Relaxed structures: I4/mmm NbPd3(112) on Pm-3m YPt3(111)

2 cells of NbPd3(112) on 2 of YPt3(111), with [1-10] along [10-1]; the film is strained by +4.9% and +3.1% in the plane and −2.7% along its normal. The learned potential PET-MAD placed the film on the substrate, for up to three pairs of terminations. DFT then relaxed up to 6 Å on each side of the interface, with the rest of the substrate held and the rest of the film rigid, and the same atoms of each slab alone.

The interface (12 Nb, 36 Pd, 30 Pt and 10 Y atoms), relaxed in r2SCAN+rVV10:
88
Lattice="5.7816 0 0 0 10.014 0 0 0 36" pbc="T T F"
Y 5.779 3.342 6.548
Y 2.888 8.349 6.548
Pt 1.435 0.833 6.775
Pt 4.347 0.832 6.775
Pt 2.889 3.358 6.776
Pt 1.456 5.839 6.775
Pt 4.326 5.84 6.775
Pt 5.78 8.365 6.776
Y 0 0.002 9.088
Pt 1.426 2.517 9.08
Pt 4.354 2.518 9.08
Pt 0 4.988 9.08
Y 2.891 5.009 9.088
Pt 1.463 7.525 9.08
Pt 4.317 7.524 9.08
Pt 2.89 9.995 9.08
Pt 0 1.669 11.43
Y 2.891 1.669 11.43
Pt 1.445 4.173 11.43
Pt 4.336 4.173 11.43
Y 0 6.676 11.43
Pt 2.891 6.676 11.43
Pt 1.445 9.18 11.43
Pt 4.336 9.18 11.43
Pt 1.441 5.857 13.746
Pt 4.342 5.857 13.746
Pt 1.443 0.853 13.803
Pt 4.339 0.853 13.803
Pt 2.891 3.323 13.783
Y 0 3.355 13.809
Pt 0 8.372 13.776
Y 2.891 8.358 13.802
Y 2.892 5.062 16.008
Y 0.001 0.012 16.119
Pt 0.001 5.075 16.128
Pt 2.892 0.016 16.203
Pt 1.503 2.535 16.233
Pt 4.28 2.535 16.233
Pt 1.392 7.485 16.19
Pt 4.391 7.485 16.19
Nb 2.892 8.287 18.266
Pd 0.002 3.175 18.415
Pd 1.446 5.745 18.445
Pd 4.338 5.745 18.444
Pd 1.458 0.739 18.53
Pd 4.326 0.74 18.53
Nb 2.89 3.055 18.529
Pd 0.001 8.157 18.48
Nb 0.001 1.643 20.621
Pd 1.456 4.099 20.626
Pd 4.327 4.098 20.625
Nb 0 6.65 20.632
Pd 2.893 6.557 20.629
Pd 2.892 1.584 20.705
Pd 1.465 9.093 20.65
Pd 4.319 9.093 20.65
Pd 1.425 2.475 22.85
Pd 4.358 2.475 22.85
Pd 0 4.966 22.839
Nb 2.892 4.973 22.83
Pd 1.435 7.459 22.83
Pd 4.348 7.459 22.83
Pd 0.001 9.966 22.846
Nb 2.891 9.937 22.853
Pd 1.458 0.846 25.028
Pd 4.326 0.847 25.029
Nb 0 3.351 25.026
Pd 2.891 3.352 25.027
Pd 1.458 5.853 25.028
Pd 4.326 5.854 25.029
Nb 0 8.358 25.026
Pd 2.891 8.358 25.027
Pd 5.78 1.753 27.215
Pd 1.435 4.23 27.224
Pd 4.351 4.226 27.223
Pd 5.78 6.76 27.215
Pd 1.435 9.237 27.224
Pd 4.351 9.233 27.223
Nb 2.893 1.693 27.315
Nb 2.893 6.7 27.315
Nb 0.001 0.174 29.231
Nb 0.001 5.181 29.231
Pd 2.893 0.128 29.442
Pd 1.451 2.536 29.404
Pd 4.334 2.537 29.406
Pd 2.893 5.135 29.442
Pd 1.451 7.543 29.404
Pd 4.334 7.544 29.406

The strained slab of I4/mmm NbPd3(112) alone (12 Nb and 36 Pd atoms), relaxed in r2SCAN+rVV10:
48
Lattice="5.7816 0 0 0 10.014 0 0 0 25.6" pbc="T T F"
Pd 1.423 0.789 7.328
Pd 4.361 0.789 7.329
Pd 0 3.195 7.262
Pd 1.423 5.796 7.328
Pd 4.361 5.796 7.329
Pd 0 8.202 7.262
Nb 2.893 3.199 7.51
Nb 2.893 8.206 7.51
Nb 0.002 1.66 9.416
Nb 0.002 6.667 9.416
Pd 2.892 1.592 9.515
Pd 1.447 4.109 9.509
Pd 4.338 4.109 9.509
Pd 2.892 6.599 9.515
Pd 1.447 9.116 9.509
Pd 4.338 9.116 9.509
Pd 1.422 2.489 11.701
Pd 4.361 2.489 11.702
Pd 0.001 5.001 11.706
Nb 2.892 4.979 11.74
Pd 1.422 7.496 11.701
Pd 4.361 7.496 11.702
Pd 0.001 10.008 11.706
Nb 2.892 9.986 11.74
Pd 1.458 0.883 13.891
Pd 4.326 0.883 13.892
Nb 0 3.387 13.889
Pd 2.891 3.388 13.89
Pd 1.458 5.89 13.891
Pd 4.326 5.891 13.892
Nb 0 8.394 13.889
Pd 2.891 8.395 13.89
Pd 5.78 1.789 16.078
Pd 1.435 4.266 16.087
Pd 4.351 4.262 16.086
Pd 5.78 6.796 16.078
Pd 1.435 9.274 16.087
Pd 4.351 9.269 16.086
Nb 2.892 1.729 16.178
Nb 2.892 6.736 16.178
Nb 0.001 0.21 18.094
Nb 0.001 5.218 18.094
Pd 2.892 0.164 18.305
Pd 1.45 2.572 18.267
Pd 4.334 2.573 18.269
Pd 2.892 5.171 18.305
Pd 1.45 7.579 18.267
Pd 4.334 7.58 18.269
